Computed properties of Ta2RhTe6 (C2/m)

Ta2RhTe6 was derived from Ta2CrTe6 (C2/m; itself a constructed crystal) by replacing Cr by Rh.

How was it computed?
Our DFT code relaxed the cell in rVV10, with our DFT code's soft PAW datasets, plane waves to 420 eV, Gaussian smearing of 0.1 eV. That geometry also served for the hybrid HSE06 (our DFT code). A copy was also relaxed with r2SCAN+rVV10 (VASP).

Computing times, on virtual CPUs of a shared AMD EPYC server
Method | k-points | One run
rVV10 (our DFT code) | 8×4×8 | 1.8 min on 1 CPU
rMS-RPBEl (VASP) | 8×4×8 | not given
r2SCAN+rVV10 (VASP) | 8×4×8 | not given
HSE06 (our DFT code) | 8×4×8 | 3.3 min on 12 CPUs
PBEsol+DMFT (w2dynamics) | 10×10×4 | not given
One run is the wall time to compute the 9-atom cell from scratch, at fixed geometry with those k-points, plus any analysis of its bands, orbitals and charges, which differs between methods. DMFT's k-points and times are for primitive cells, which can have fewer atoms, and one run covers its bands and all the iterations of its loop.

The cell's proportions changed by 29% as it relaxed. HSE06 tends to make a metal's bands too wide and its moments too large, so a GGA is often nearer to measurement. The density of states is a broadened average over interpolated bands, and can be 20% or more from the value at the Fermi level itself. The geometry comes from the rVV10 functional, which tends to make lattice constants too large, by up to about 3%.

Where are the atoms?
data_Ta2RhTe6
_symmetry_space_group_name_H-M 'C2/m'
_symmetry_Int_Tables_number 12
_cell_length_a 15.257
_cell_length_b 3.668
_cell_length_c 9.222
_cell_angle_alpha 90
_cell_angle_beta 105.13
_cell_angle_gamma 90
loop_
_atom_site_label
_atom_site_fract_x
_atom_site_fract_y
_atom_site_fract_z
Rh1 0 0 0
Te1 0.1813 0 0.1328
Te2 0.1272 0 0.5673
Te3 0.4943 0 0.2092
Ta1 0.3157 0 0.6226

What does the calculation predict?
Property | rVV10 | HSE06 | r2SCAN+rVV10
Formation energy (eV/atom) | −0.260 | n/a | −0.387
Volume per atom (Å³) | 27.68 | n/a | 26.60
Density of states at E_F (states/eV per atom) | 0.55 | 0.42 | 0.47

It has no band gap in rVV10, and the states at the Fermi level are mainly Te p and Ta d. It has none in HSE06 either. Dynamical mean-field theory (PBEsol+DMFT in w2dynamics; U = 4.5 eV and J = 0.67 eV on Rh d; a static U of 2 eV on Te p) describes the paramagnet at 600 K. Such results depend on U and J, and some true Mott insulators stay metals. The paramagnet is a Fermi liquid. It has a mass enhancement of 1.0 and no large unscreened d moment.